Relaxed point defects in RbNa2Bi (Pmmn)

Each is one defect in a periodic cell, named by the atoms that it adds and removes. Nearby atoms may have rearranged, and its site needn't be the most stable one. Unless it was free, the lattice is the bulk crystal's, which may come from another functional.

One interstitial Cl atom (Bi12ClNa24Rb12, charge +1), relaxed in r2SCAN+rVV10:
49
Lattice="0 7.4061 -7.3487 0 -7.4061 -7.3487 -16.3963 0 0" pbc="T T T"
Bi -15.074 -1.878 -12.578
Bi -9.536 -1.865 -12.603
Bi -4.106 -1.858 -12.611
Na -12.296 -0.063 -11.95
Na -6.801 -0.3 -11.797
Na -1.418 -0.307 -11.787
Na -9.507 -3.9 -10.16
Na -4.104 -3.929 -10.183
Na -15.111 -3.916 -10.146
Na -15.025 0.214 -10.105
Na -9.576 0.212 -10.114
Na -4.106 0.214 -10.129
Na -14.991 3.517 -10.089
Na -9.615 3.523 -10.078
Na -4.103 3.458 -10.116
Bi -6.85 1.839 -9.42
Bi -1.359 1.834 -9.413
Bi -12.302 1.855 -9.301
Rb -12.305 -2.011 -8.074
Rb -6.8 -1.877 -8.031
Rb -1.421 -1.889 -8.028
Rb -6.81 5.545 -8.03
Rb -1.398 5.535 -8.026
Rb -12.307 5.808 -8.013
Rb -4.107 -5.575 -6.653
Rb -4.109 1.82 -6.665
Cl -12.297 -5.691 -6.596
Rb -15.434 -5.595 -6.558
Rb -9.162 -5.581 -6.555
Rb -15.035 1.82 -6.643
Rb -9.568 1.816 -6.645
Bi -15.065 -1.906 -5.288
Bi -9.536 -1.897 -5.282
Bi -4.108 -1.901 -5.248
Na -12.298 4.089 -4.763
Na -12.297 -3.769 -4.717
Na -12.297 -0.507 -4.658
Na -6.789 -0.22 -4.626
Na -1.419 -0.22 -4.627
Na -1.415 3.846 -4.631
Na -6.81 3.861 -4.634
Na -6.823 -3.455 -4.457
Na -1.4 -3.459 -4.461
Na -15.124 0.195 -2.888
Na -9.503 0.204 -2.879
Na -4.105 0.175 -2.822
Bi -12.313 1.863 -2.499
Bi -6.812 1.83 -2.161
Bi -1.408 1.821 -2.15

One interstitial Cl atom (Bi12ClNa24Rb12, atomic moments summing to 0.6 μB), relaxed in r2SCAN+rVV10:
49
Lattice="0 7.4061 -7.3487 0 -7.4061 -7.3487 -16.3963 0 0" pbc="T T T"
Bi -15.079 -1.786 -12.591
Bi -9.532 -1.783 -12.593
Bi -4.112 -1.804 -12.592
Na -12.295 0 -11.878
Na -6.831 -0.242 -11.772
Na -1.383 -0.243 -11.772
Na -15.087 -3.913 -10.267
Na -9.524 -3.913 -10.261
Na -4.104 -3.928 -10.198
Na -4.103 0.223 -10.085
Na -4.103 3.452 -10.096
Na -15.002 0.21 -10.036
Na -9.608 0.209 -10.034
Na -14.984 3.488 -10.035
Na -9.62 3.48 -10.039
Bi -6.845 1.839 -9.335
Bi -1.363 1.84 -9.336
Bi -12.304 1.84 -9.131
Rb -12.3 -2.226 -8.022
Rb -6.831 -1.915 -8.049
Rb -1.38 -1.915 -8.048
Rb -6.832 5.57 -8.024
Rb -1.38 5.569 -8.026
Rb -12.305 5.923 -7.989
Rb -4.106 -5.584 -6.715
Rb -15.424 -5.583 -6.642
Rb -9.184 -5.583 -6.641
Rb -15.032 1.83 -6.565
Rb -9.58 1.83 -6.564
Rb -4.103 1.835 -6.615
Cl -12.304 -5.62 -6.484
Bi -15.075 -1.97 -5.273
Bi -9.531 -1.973 -5.274
Bi -4.107 -1.943 -5.272
Na -12.302 4.12 -4.85
Na -12.301 -0.49 -4.831
Na -6.816 -0.264 -4.669
Na -1.397 -0.264 -4.664
Na -12.304 -3.786 -4.573
Na -6.828 3.917 -4.648
Na -1.411 3.922 -4.649
Na -6.831 -3.498 -4.428
Na -1.385 -3.5 -4.429
Na -15.088 0.169 -2.945
Na -9.525 0.165 -2.946
Na -4.103 0.162 -2.858
Bi -12.304 1.828 -2.685
Bi -6.818 1.815 -2.232
Bi -1.392 1.819 -2.23

One interstitial B atom (BBi12Na24Rb12, charge +3), relaxed in r2SCAN+rVV10:
49
Lattice="0 7.4061 -7.3487 0 -7.4061 -7.3487 -16.3963 0 0" pbc="T T T"
Bi -15.038 -1.85 -12.569
Bi -4.103 -1.852 -12.474
Bi -9.559 -1.847 -12.543
Na -12.296 -0.301 -11.853
Na -6.836 -0.209 -11.892
Na -1.367 -0.215 -11.892
Na -4.097 -4.095 -10.239
Na -15.044 -3.98 -10.185
Na -15.047 0.263 -10.174
Na -4.104 0.387 -10.239
Na -9.567 -3.947 -10.139
Na -9.567 0.245 -10.133
Na -4.101 3.604 -10.135
Na -14.944 3.491 -9.994
Na -9.674 3.483 -10.034
Bi -6.875 1.971 -9.501
Bi -1.342 1.953 -9.492
Bi -12.307 1.777 -9.249
Rb -12.36 -1.86 -8.401
Rb -1.528 -1.858 -8.319
Rb -6.652 -1.849 -8.34
Rb -12.286 5.554 -8.031
Rb -6.804 5.557 -7.921
Rb -1.413 5.552 -7.925
Rb -15.148 -5.675 -6.702
Rb -9.47 -5.693 -6.699
Rb -4.104 -5.659 -6.737
Rb -4.107 1.949 -6.734
Rb -15.156 1.962 -6.691
Rb -9.46 1.989 -6.691
Bi -4.105 -1.858 -5.414
Bi -14.585 -1.869 -5.229
B -12.365 -1.853 -5.177
Bi -10.142 -1.846 -5.241
Na -12.312 -4.353 -4.66
Na -12.32 0.653 -4.672
Na -6.705 -3.595 -4.628
Na -1.5 -3.598 -4.619
Na -6.7 -0.115 -4.626
Na -1.493 -0.138 -4.615
Na -6.838 3.917 -4.536
Na -1.37 3.912 -4.549
Na -12.298 4.006 -4.508
Na -4.105 0.096 -2.792
Na -14.944 0.196 -2.658
Na -9.675 0.223 -2.69
Bi -1.339 1.732 -2.154
Bi -6.875 1.737 -2.148
Bi -12.31 1.926 -1.91

One interstitial B atom (BBi12Na24Rb12, charge -1, atomic moments summing to 0.8 μB), relaxed in r2SCAN+rVV10:
49
Lattice="0 7.4061 -7.3487 0 -7.4061 -7.3487 -16.3963 0 0" pbc="T T T"
Bi -15.09 -1.889 -12.577
Bi -9.514 -1.886 -12.573
Bi -4.101 -1.858 -12.596
Na -12.294 0.167 -12.31
Na -6.835 -0.31 -11.797
Na -1.363 -0.288 -11.816
Na -14.921 0.183 -10.155
Na -9.677 0.184 -10.152
Na -14.919 3.512 -10.153
Na -15.075 -3.939 -10.142
Na -9.539 -3.944 -10.134
Na -4.101 -3.905 -10.13
Na -4.102 0.224 -10.13
Na -9.675 3.51 -10.141
Na -4.097 3.483 -10.123
Bi -12.299 1.845 -9.375
Bi -6.859 1.845 -9.423
Bi -1.344 1.849 -9.428
Rb -12.293 -2.047 -7.957
Rb -6.858 -1.842 -8.012
Rb -1.357 -1.847 -8.027
Rb -6.859 5.541 -8.015
Rb -1.35 5.539 -8.023
Rb -12.303 5.745 -7.956
B -12.272 -5.582 -7.104
Rb -4.1 1.849 -6.663
Rb -15.333 -5.573 -6.573
Rb -4.107 -5.558 -6.618
Rb -14.921 1.844 -6.636
Rb -9.684 1.845 -6.63
Rb -9.227 -5.55 -6.531
Bi -4.104 -1.852 -5.247
Bi -15.084 -1.84 -5.243
Bi -9.511 -1.82 -5.211
Na -12.298 -3.904 -4.955
Na -6.83 -0.157 -4.572
Na -1.372 -0.177 -4.584
Na -6.834 3.852 -4.575
Na -1.375 3.858 -4.581
Na -6.835 -3.413 -4.454
Na -1.365 -3.433 -4.479
Na -12.299 -0.488 -4.46
Na -12.302 4.165 -4.472
Na -15.069 0.226 -2.806
Na -9.545 0.241 -2.773
Na -4.101 0.196 -2.775
Bi -12.314 1.852 -2.235
Bi -1.418 1.843 -2.102
Bi -6.788 1.85 -2.092

One interstitial B atom (BBi12Na24Rb12, atomic moments summing to 0.4 μB), relaxed in r2SCAN+rVV10:
49
Lattice="0 7.4061 -7.3487 0 -7.4061 -7.3487 -16.3963 0 0" pbc="T T T"
Bi -14.995 -1.832 -12.634
Bi -9.53 -1.808 -12.642
Bi -4.063 -1.797 -12.594
Na -1.316 -0.213 -12.223
Na -12.298 -0.175 -11.913
Na -6.767 -0.143 -11.907
B -1.253 1.846 -10.627
Na -15.03 -3.913 -10.219
Na -9.535 -3.918 -10.189
Na -4.035 -3.9 -10.196
Na -9.535 0.22 -10.171
Na -15.183 0.318 -10.22
Na -3.921 0.321 -10.176
Na -15.149 3.392 -10.197
Na -3.87 3.394 -10.184
Na -9.525 3.481 -10.18
Bi -12.298 1.843 -9.463
Bi -6.77 1.86 -9.452
Bi -1.391 1.874 -8.359
Rb -1.32 -1.936 -8.172
Rb -1.34 5.664 -8.163
Rb -12.309 -1.862 -8.072
Rb -6.764 -1.853 -8.067
Rb -12.297 5.553 -8.071
Rb -6.749 5.562 -8.059
Rb -15.022 -5.561 -6.702
Rb -9.528 -5.558 -6.736
Rb -4.057 -5.551 -6.714
Rb -9.532 1.853 -6.662
Rb -14.583 1.835 -6.474
Rb -4.528 1.87 -6.436
Bi -15.003 -1.896 -5.268
Bi -9.532 -1.898 -5.299
Bi -4.069 -1.878 -5.278
Na -1.36 -3.49 -4.877
Na -1.334 -0.089 -4.851
Na -1.343 3.79 -4.857
Na -12.298 -3.557 -4.579
Na -6.753 -3.532 -4.551
Na -12.235 -0.326 -4.537
Na -6.833 -0.323 -4.53
Na -12.241 4.021 -4.527
Na -6.832 4.06 -4.489
Na -15.029 0.199 -2.864
Na -4.043 0.206 -2.866
Na -9.535 0.211 -2.843
Bi -12.281 1.845 -2.186
Bi -6.785 1.85 -2.19
Bi -1.337 1.853 -2.198

One interstitial B atom (BBi12Na24Rb12, charge +2, atomic moments summing to 0.4 μB), loosely relaxed in r2SCAN+rVV10:
49
Lattice="0 7.4061 -7.3487 0 -7.4061 -7.3487 -16.3963 0 0" pbc="T T T"
Bi -9.563 -1.854 -12.553
Bi -15.037 -1.847 -12.574
Bi -4.104 -1.852 -12.484
Na -12.299 -0.301 -11.852
Na -6.832 -0.2 -11.899
Na -1.367 -0.216 -11.881
Na -4.103 -4.079 -10.232
Na -15.046 -3.973 -10.183
Na -15.048 0.255 -10.164
Na -9.566 0.25 -10.15
Na -4.102 0.37 -10.227
Na -9.565 -3.955 -10.14
Na -9.665 3.469 -10.064
Na -4.104 3.591 -10.147
Na -14.967 3.483 -10.05
Bi -1.353 1.933 -9.463
Bi -6.867 1.954 -9.5
Bi -12.313 1.766 -9.249
Rb -12.35 -1.86 -8.328
Rb -1.51 -1.87 -8.271
Rb -6.674 -1.838 -8.285
Rb -12.289 5.555 -8.072
Rb -6.809 5.556 -7.936
Rb -1.417 5.553 -7.938
Rb -9.482 -5.665 -6.692
Rb -15.153 -5.645 -6.702
Rb -4.099 -5.632 -6.728
Rb -15.147 1.949 -6.687
Rb -4.112 1.923 -6.724
Rb -9.458 1.951 -6.692
Bi -4.101 -1.857 -5.386
B -12.358 -1.86 -5.154
Bi -10.096 -1.913 -5.231
Bi -14.617 -1.802 -5.221
Na -12.333 -4.338 -4.667
Na -12.303 0.624 -4.689
Na -6.741 -3.568 -4.639
Na -1.462 -3.593 -4.614
Na -6.735 -0.119 -4.62
Na -1.456 -0.138 -4.637
Na -1.367 3.908 -4.553
Na -6.838 3.915 -4.531
Na -12.3 3.997 -4.516
Na -4.103 0.109 -2.806
Na -14.952 0.222 -2.693
Na -9.653 0.22 -2.74
Bi -1.351 1.752 -2.15
Bi -6.866 1.758 -2.119
Bi -12.305 1.931 -1.92

One interstitial B atom (BBi24Na48Rb24, charge +1), relaxed in r2SCAN+rVV10:
97
Lattice="0 -14.8121 0 16.3963 0 0 0 -7.4061 14.6974" pbc="T T T"
Rb 1.404 -12.96 0.692
Rb 6.83 -12.952 0.714
Rb 12.248 -12.959 0.683
Rb 1.36 -5.55 0.672
Rb 12.303 -5.551 0.672
Rb 6.833 -5.545 0.682
Bi 1.355 -9.272 2.11
Bi 6.833 -9.263 2.112
Bi 12.312 -9.285 2.124
Bi 1.357 -1.822 2.126
Bi 6.832 -1.832 2.111
Bi 12.307 -1.816 2.129
Na 15.034 -14.989 2.477
Na 15.034 -10.924 2.458
Na 4.095 -15.028 2.817
Na 9.568 -15.01 2.821
Na 4.095 -10.879 2.826
Na 9.569 -10.895 2.824
Na 4.103 -7.631 2.816
Na 9.565 -7.638 2.816
Na 15.031 -7.643 2.782
Na 4.102 -3.474 2.814
Na 9.56 -3.469 2.814
Na 15.029 -3.462 2.786
B 15.082 -12.946 4.231
Na 1.363 -7.177 4.53
Na 6.831 -7.188 4.543
Na 12.3 -7.181 4.535
Na 1.365 -3.928 4.526
Na 6.832 -3.923 4.529
Na 12.296 -3.928 4.53
Na 1.307 -14.588 4.594
Na 6.831 -14.602 4.584
Na 12.344 -14.603 4.603
Na 1.311 -11.312 4.572
Na 6.832 -11.327 4.579
Na 12.349 -11.328 4.581
Bi 4.062 -12.96 5.247
Bi 4.09 -5.556 5.239
Bi 9.572 -5.559 5.239
Bi 15.029 -5.559 5.207
Bi 9.596 -12.962 5.263
Bi 15.009 -12.98 6.399
Rb 15.029 -16.864 6.674
Rb 4.102 -16.684 6.67
Rb 9.546 -16.688 6.675
Rb 4.103 -9.245 6.673
Rb 9.55 -9.245 6.676
Rb 15.028 -9.077 6.683
Rb 1.349 -5.55 8.019
Rb 12.319 -5.552 8.016
Rb 6.826 -5.548 8.015
Rb 6.826 -12.953 8.088
Rb 1.837 -12.953 8.295
Rb 11.805 -12.951 8.317
Bi 1.362 -16.691 9.429
Bi 12.302 -16.692 9.425
Bi 1.363 -9.224 9.436
Bi 12.296 -9.224 9.435
Bi 6.829 -16.699 9.461
Bi 6.827 -9.214 9.463
Na 15.029 -14.925 9.922
Na 15.027 -10.997 9.93
Na 4.098 -18.364 10.155
Na 9.565 -18.356 10.154
Na 15.03 -18.273 10.228
Na 4.136 -15.165 10.243
Na 4.1 -7.554 10.151
Na 9.563 -7.553 10.151
Na 15.03 -7.649 10.224
Na 9.525 -15.167 10.252
Na 4.122 -10.756 10.258
Na 9.522 -10.748 10.265
Na 1.37 -18.738 11.923
Na 6.832 -18.732 11.933
Na 12.288 -18.747 11.911
Na 1.313 -14.62 11.873
Na 6.831 -14.595 11.931
Na 12.344 -14.621 11.877
Na 1.317 -11.311 11.873
Na 6.827 -11.347 11.901
Na 12.341 -11.31 11.874
Na 1.371 -7.172 11.912
Na 6.829 -7.182 11.941
Na 12.29 -7.179 11.92
Bi 15.026 -12.965 12.544
Bi 4.097 -20.366 12.649
Bi 9.562 -20.368 12.644
Bi 4.068 -12.969 12.568
Bi 9.59 -12.967 12.569
Bi 15.027 -20.366 12.671
Rb 15.023 -16.621 13.938
Rb 15.025 -9.311 13.941
Rb 4.089 -16.673 14.041
Rb 9.57 -16.676 14.046
Rb 4.086 -9.255 14.041
Rb 9.569 -9.256 14.045

One interstitial Al atom (AlBi12Na24Rb12, charge +3), relaxed in r2SCAN+rVV10:
49
Lattice="0 7.4061 -7.3487 0 -7.4061 -7.3487 -16.3963 0 0" pbc="T T T"
Bi -9.583 -1.795 -12.713
Bi -4.102 -1.806 -12.71
Bi -15.049 -1.479 -12.242
Na -6.834 -0.199 -11.979
Na -12.182 -0.111 -11.966
Na -1.525 -0.116 -11.971
Al -15.056 0.745 -10.627
Na -9.495 -4.033 -10.384
Na -4.19 -4.03 -10.368
Na -9.475 0.137 -10.204
Na -4.217 0.131 -10.202
Na -9.539 3.429 -10.186
Na -4.146 3.416 -10.191
Na -15.053 3.829 -10.163
Na -15.035 -3.818 -9.979
Bi -1.011 1.742 -9.443
Bi -12.693 1.753 -9.449
Bi -6.845 1.778 -9.379
Rb -11.936 -2.079 -8.195
Rb -1.728 -2.068 -8.196
Rb -6.841 5.559 -8.152
Rb -6.847 -2.01 -8.1
Rb -12.228 5.717 -8.128
Rb -1.465 5.714 -8.124
Na -15.019 -0.409 -7.991
Rb -9.47 -5.597 -6.914
Rb -4.216 -5.603 -6.915
Rb -15.027 -5.542 -6.939
Rb -9.561 1.789 -6.616
Rb -4.128 1.783 -6.612
Rb -15.051 2.439 -6.337
Bi -15.04 -1.942 -5.447
Bi -9.59 -2.031 -5.295
Bi -4.091 -2.039 -5.301
Na -12.291 -0.291 -4.771
Na -1.373 -0.319 -4.757
Na -12.343 -3.565 -4.682
Na -1.36 -3.589 -4.702
Na -6.834 -0.361 -4.712
Na -6.839 3.937 -4.741
Na -6.838 -3.62 -4.576
Na -12.219 4.069 -4.527
Na -1.476 4.06 -4.528
Na -15.03 0.313 -3.124
Na -9.56 0.121 -2.957
Na -4.114 0.116 -2.968
Bi -12.317 1.821 -2.368
Bi -6.841 1.775 -2.372
Bi -1.361 1.815 -2.36

One interstitial Al atom (AlBi12Na24Rb12, charge +1), relaxed in r2SCAN+rVV10:
49
Lattice="0 7.4061 -7.3487 0 -7.4061 -7.3487 -16.3963 0 0" pbc="T T T"
Bi -9.586 -1.705 -12.432
Bi -4.093 -1.706 -12.426
Bi -15.035 -1.521 -11.962
Na -6.839 -0.101 -11.733
Na -12.252 -0.035 -11.669
Na -1.419 -0.04 -11.667
Al -15.043 1.371 -11.065
Na -9.524 -4.073 -10.271
Na -4.154 -4.072 -10.273
Na -9.684 3.415 -10.26
Na -3.994 3.428 -10.233
Na -15.035 4.098 -10.146
Na -15.038 -3.959 -10.001
Na -9.52 0.221 -9.896
Na -4.155 0.225 -9.892
Bi -6.841 1.926 -9.228
Bi -12.572 1.954 -9.214
Bi -1.119 1.955 -9.2
Na -15.054 -0.353 -8.602
Rb -12.072 -2.1 -8.227
Rb -6.838 -2.055 -8.152
Rb -1.633 -2.102 -8.222
Rb -6.85 5.606 -8.004
Rb -12.205 5.715 -7.909
Rb -1.481 5.715 -7.903
Rb -15.047 -5.669 -7.104
Rb -4.181 -5.651 -6.87
Rb -9.508 -5.65 -6.876
Rb -9.627 1.937 -6.548
Rb -4.063 1.924 -6.543
Rb -15.035 2.31 -6.424
Bi -15.047 -1.807 -5.744
Bi -9.598 -2.072 -5.434
Bi -4.088 -2.077 -5.422
Na -12.302 -0.305 -4.937
Na -6.834 -0.316 -4.891
Na -1.383 -0.31 -4.933
Na -1.163 -3.655 -4.679
Na -12.532 -3.649 -4.694
Na -6.84 3.992 -4.643
Na -6.839 -3.521 -4.452
Na -1.381 4.036 -4.515
Na -12.299 4.057 -4.499
Na -15.044 0.224 -3.258
Na -9.574 0.032 -3.065
Na -4.114 0.027 -3.049
Bi -12.293 1.69 -2.405
Bi -6.843 1.691 -2.401
Bi -1.396 1.688 -2.394

One interstitial Al atom (AlBi12Na24Rb12, charge +2, atomic moments summing to 0.4 μB), relaxed in r2SCAN+rVV10:
49
Lattice="0 7.4061 -7.3487 0 -7.4061 -7.3487 -16.3963 0 0" pbc="T T T"
Bi -9.58 -1.718 -12.459
Bi -4.099 -1.72 -12.454
Bi -15.037 -1.447 -11.936
Na -6.835 -0.098 -11.771
Na -1.48 -0.053 -11.705
Na -12.195 -0.031 -11.731
Al -15.047 1.227 -10.831
Na -9.511 -4.072 -10.283
Na -4.161 -4.077 -10.274
Na -9.643 3.417 -10.266
Na -4.04 3.419 -10.256
Na -15.042 4.116 -10.181
Na -15.039 -3.936 -9.959
Na -9.479 0.183 -9.918
Na -4.208 0.196 -9.916
Bi -12.641 1.963 -9.308
Bi -1.051 1.956 -9.296
Bi -6.843 1.92 -9.236
Na -15.051 -0.46 -8.454
Rb -12.029 -2.11 -8.239
Rb -1.671 -2.113 -8.236
Rb -6.837 -2.067 -8.141
Rb -6.846 5.603 -8.005
Rb -12.182 5.742 -7.953
Rb -1.499 5.739 -7.946
Rb -15.039 -5.654 -7.013
Rb -4.207 -5.65 -6.882
Rb -9.477 -5.648 -6.887
Rb -9.611 1.928 -6.543
Rb -4.076 1.916 -6.541
Rb -15.035 2.337 -6.403
Bi -15.046 -1.877 -5.7
Bi -9.593 -2.058 -5.427
Bi -4.094 -2.065 -5.419
Na -12.295 -0.322 -4.91
Na -6.835 -0.311 -4.885
Na -1.393 -0.327 -4.897
Na -12.447 -3.598 -4.71
Na -1.253 -3.599 -4.709
Na -6.836 3.99 -4.638
Na -6.839 -3.519 -4.468
Na -12.277 4.08 -4.487
Na -1.416 4.074 -4.488
Na -15.038 0.258 -3.262
Na -9.562 0.049 -3.059
Na -4.129 0.037 -3.051
Bi -12.304 1.715 -2.419
Bi -6.841 1.692 -2.401
Bi -1.378 1.71 -2.408

One interstitial Ni atom (Bi12Na24NiRb12, charge +2, atomic moments summing to 1.6 μB), relaxed in r2SCAN+rVV10:
49
Lattice="0 7.4061 -7.3487 0 -7.4061 -7.3487 -16.3963 0 0" pbc="T T T"
Bi -4.161 -1.834 -12.821
Na -1.744 0.06 -12.586
Bi -9.67 -1.619 -12.477
Bi -15.076 -1.555 -12.316
Na -6.9 -0.103 -11.916
Na -12.436 0.096 -11.452
Ni -16.045 0.298 -10.925
Na -4.169 -4.036 -10.401
Na -14.861 3.048 -10.438
Na -9.547 -3.96 -10.301
Na -4.161 0.085 -10.254
Na -4.108 3.408 -10.257
Na -9.508 3.467 -10.116
Na -15.018 -3.886 -9.992
Na -9.542 0.295 -9.945
Bi -1.274 1.71 -9.61
Bi -6.736 1.835 -9.388
Bi -12.246 2.042 -8.95
Na -14.623 -0.162 -8.575
Rb -1.359 5.509 -8.337
Rb -1.513 -1.961 -8.192
Rb -11.881 -2.169 -8.093
Rb -6.834 -1.932 -8.11
Rb -6.913 5.614 -8.14
Rb -12.249 5.773 -7.959
Rb -14.883 -5.55 -6.869
Rb -4.336 -5.478 -6.941
Rb -9.591 -5.564 -6.805
Rb -4.081 1.829 -6.672
Rb -9.342 1.961 -6.531
Rb -15.197 2.307 -6.389
Bi -14.963 -1.875 -5.634
Bi -4.024 -1.972 -5.322
Bi -9.489 -1.949 -5.309
Na -12.233 0.016 -5.157
Na -1.249 -3.547 -4.815
Na -6.784 -0.29 -4.715
Na -1.334 -0.281 -4.736
Na -12.233 4.018 -4.692
Na -6.886 4.048 -4.672
Na -6.826 -3.526 -4.535
Na -1.462 4.252 -4.391
Na -12.232 -3.18 -4.313
Na -14.924 0.168 -3.128
Na -9.612 0.157 -2.995
Na -4.097 0.126 -2.92
Bi -12.315 1.818 -2.43
Bi -6.87 1.828 -2.365
Bi -1.334 1.8 -2.273

One interstitial Ni atom (Bi12Na24NiRb12, charge +4, atomic moments summing to 2.8 μB), relaxed in r2SCAN+rVV10:
49
Lattice="0 7.4061 -7.3487 0 -7.4061 -7.3487 -16.3963 0 0" pbc="T T T"
Bi -9.613 -1.825 -12.703
Bi -4.064 -1.843 -12.729
Na -1.462 -0.061 -12.083
Na -6.839 -0.25 -11.956
Na -12.193 -0.062 -12.001
Bi -15.03 -1.439 -11.856
Ni -15.055 0.867 -10.65
Na -9.51 -4.025 -10.366
Na -4.158 -4.035 -10.361
Na -15.035 3.816 -10.375
Na -9.499 0.109 -10.187
Na -4.155 0.116 -10.229
Na -9.618 3.361 -10.225
Na -4.08 3.371 -10.181
Na -15.041 -3.958 -9.824
Bi -12.738 1.783 -9.553
Bi -0.971 1.76 -9.593
Bi -6.838 1.753 -9.395
Na -15.032 -0.535 -8.4
Rb -11.947 -2.01 -8.202
Rb -1.749 -1.99 -8.169
Rb -6.854 5.522 -8.175
Rb -1.483 5.594 -8.176
Rb -6.821 -1.987 -8.098
Rb -12.221 5.618 -8.145
Rb -9.469 -5.601 -6.857
Rb -4.247 -5.588 -6.843
Rb -15.006 -5.563 -6.724
Rb -9.634 1.81 -6.665
Rb -4.053 1.794 -6.666
Rb -15.074 2.311 -6.472
Bi -15.058 -1.778 -5.59
Bi -9.581 -1.991 -5.29
Bi -4.118 -1.985 -5.236
Na -12.358 -3.511 -4.773
Na -1.326 -3.537 -4.783
Na -12.315 -0.246 -4.772
Na -6.833 3.9 -4.778
Na -6.854 -0.294 -4.74
Na -1.393 -0.256 -4.693
Na -6.847 -3.571 -4.504
Na -12.286 4.043 -4.474
Na -1.395 4.066 -4.414
Na -15.033 0.267 -3.053
Na -9.564 0.127 -2.927
Na -4.11 0.123 -2.87
Bi -12.298 1.789 -2.26
Bi -6.839 1.781 -2.348
Bi -1.373 1.798 -2.194

One interstitial Ni atom (Bi12Na24NiRb12), relaxed in r2SCAN+rVV10:
49
Lattice="0 7.4061 -7.3487 0 -7.4061 -7.3487 -16.3963 0 0" pbc="T T T"
Bi -4.205 -1.847 -12.701
Bi -9.626 -1.671 -12.451
Bi -15.119 -1.569 -12.29
Na -1.749 -0.016 -12.339
Na -6.862 -0.121 -11.865
Na -12.642 0.121 -11.416
Ni -16.048 0.365 -10.903
Na -4.154 -4.07 -10.365
Na -14.895 2.968 -10.39
Na -9.559 -4.037 -10.302
Na -4.029 3.403 -10.305
Na -4.103 0.136 -10.13
Na -9.497 3.52 -10.089
Na -15.022 -3.879 -10.008
Na -9.576 0.347 -10.027
Bi -1.273 1.761 -9.469
Bi -6.752 1.88 -9.385
Bi -12.187 2.066 -8.957
Na -14.731 -0.123 -8.6
Rb -1.45 -1.953 -8.285
Rb -6.865 -1.931 -8.168
Rb -1.296 5.515 -8.174
Rb -11.944 -2.138 -8.131
Rb -6.854 5.588 -8.075
Rb -12.34 5.755 -7.854
Rb -4.217 -5.549 -6.924
Rb -15.033 -5.621 -6.81
Rb -9.632 -5.617 -6.776
Rb -4.022 1.873 -6.716
Rb -9.369 1.953 -6.535
Rb -15.141 2.361 -6.417
Bi -14.942 -1.884 -5.652
Bi -4.046 -1.98 -5.442
Bi -9.494 -1.967 -5.341
Na -12.256 -0.018 -5.109
Na -1.311 -0.28 -4.877
Na -1.218 -3.572 -4.668
Na -6.772 -0.31 -4.742
Na -6.806 -3.552 -4.574
Na -6.89 4.02 -4.612
Na -12.302 4.107 -4.585
Na -1.423 4.179 -4.45
Na -12.253 -3.219 -4.3
Na -14.97 0.125 -3.119
Na -9.621 0.099 -2.977
Na -4.05 0.064 -2.997
Bi -12.309 1.765 -2.391
Bi -1.357 1.737 -2.344
Bi -6.858 1.755 -2.324

One interstitial Ni atom (Bi12Na24NiRb12, charge +1, atomic moments summing to 0.9 μB), loosely relaxed in r2SCAN+rVV10:
49
Lattice="0 7.4061 -7.3487 0 -7.4061 -7.3487 -16.3963 0 0" pbc="T T T"
Bi -4.179 -1.832 -12.815
Na -1.714 0.044 -12.563
Bi -9.658 -1.639 -12.48
Bi -15.08 -1.577 -12.363
Na -6.888 -0.116 -11.903
Na -12.495 0.051 -11.444
Ni -16.061 0.31 -10.94
Na -4.156 -4.032 -10.42
Na -14.873 3.021 -10.407
Na -9.564 -3.97 -10.302
Na -4.099 0.12 -10.272
Na -4.056 3.405 -10.262
Na -9.507 3.47 -10.115
Na -14.99 -3.856 -10.025
Na -9.549 0.293 -9.969
Bi -1.278 1.745 -9.544
Bi -6.735 1.845 -9.396
Bi -12.22 2.032 -8.962
Na -14.681 -0.127 -8.614
Rb -1.328 5.49 -8.294
Rb -1.495 -1.947 -8.206
Rb -11.917 -2.16 -8.103
Rb -6.823 -1.92 -8.122
Rb -6.905 5.608 -8.127
Rb -12.295 5.762 -7.915
Rb -14.923 -5.567 -6.877
Rb -4.307 -5.484 -6.935
Rb -9.603 -5.58 -6.799
Rb -4.04 1.84 -6.703
Rb -9.344 1.966 -6.538
Rb -15.209 2.327 -6.404
Bi -14.961 -1.885 -5.624
Bi -9.486 -1.953 -5.321
Bi -4.036 -1.958 -5.343
Na -12.244 0.014 -5.146
Na -1.26 -3.572 -4.771
Na -1.335 -0.285 -4.753
Na -6.778 -0.284 -4.722
Na -12.282 4.052 -4.652
Na -6.891 4.065 -4.64
Na -6.806 -3.527 -4.537
Na -1.43 4.269 -4.425
Na -12.239 -3.179 -4.301
Na -14.938 0.171 -3.123
Na -9.616 0.147 -2.997
Na -4.089 0.118 -2.918
Bi -12.303 1.792 -2.41
Bi -6.868 1.824 -2.354
Bi -1.337 1.806 -2.304
